Relaxed point defects in MgHgTe2 (R3m)

Each is one defect in a periodic cell, named by the atoms that it adds and removes. Nearby atoms may have rearranged, and its site needn't be the most stable one. Unless it was free, the lattice is the bulk crystal's, which may come from another functional.

One interstitial Ag atom (AgHg12Mg12Te24, charge +1), relaxed in r2SCAN+rVV10:
49
Lattice="-9.197 2.6549 -7.4349 -2.2992 -9.2923 -7.4349 -11.4962 1.3275 7.4349" pbc="T T T"
Hg -11.47 -3.933 -11.19
Te -13.8 -5.36 -10.247
Te -9.208 -5.279 -10.213
Ag -13.764 -2.581 -9.326
Mg -2.31 -9.253 -7.392
Mg -18.41 -5.293 -7.425
Mg -13.804 -5.265 -7.423
Mg -9.212 -5.306 -7.417
Mg -4.616 -5.272 -7.419
Mg -16.091 -1.313 -7.416
Mg -11.503 -1.296 -7.441
Mg -6.892 -1.302 -7.399
Te -16.101 -6.59 -6.595
Te -11.517 -6.617 -6.602
Te -6.905 -6.601 -6.581
Te -18.387 -2.642 -6.6
Te -9.205 -2.637 -6.628
Te -11.512 1.358 -6.608
Te -13.788 -2.62 -6.458
Hg -16.1 -6.635 -3.777
Hg -11.491 -6.641 -3.783
Hg -6.927 -6.616 -3.757
Hg -18.421 -2.628 -3.782
Hg -9.35 -2.484 -3.836
Hg -11.453 1.19 -3.807
Hg -16.114 1.373 -3.785
Hg -6.817 1.395 -3.788
Hg -4.598 -2.621 -3.731
Hg -13.807 -2.625 -3.38
Te -9.209 -7.945 -2.785
Te -16.155 -3.988 -2.782
Te -11.466 -3.999 -2.776
Te -7.002 -3.906 -2.808
Te -2.183 -3.88 -2.826
Te -18.359 -0.006 -2.764
Te -4.595 0.021 -2.769
Te -13.816 0.083 -2.76
Te -9.127 0.071 -2.765
Mg -11.491 -3.985 0.026
Mg -13.809 0.05 0.046
Mg -9.205 0.017 0.029
Mg -4.618 0.043 0.026
Te -11.509 -1.315 0.816
Te -6.903 -1.31 0.833
Te -18.408 2.682 0.832
Te -13.813 -5.27 0.85
Te -16.096 -1.3 0.869
Hg -11.243 -1.158 3.603
Te -11.506 1.395 4.676
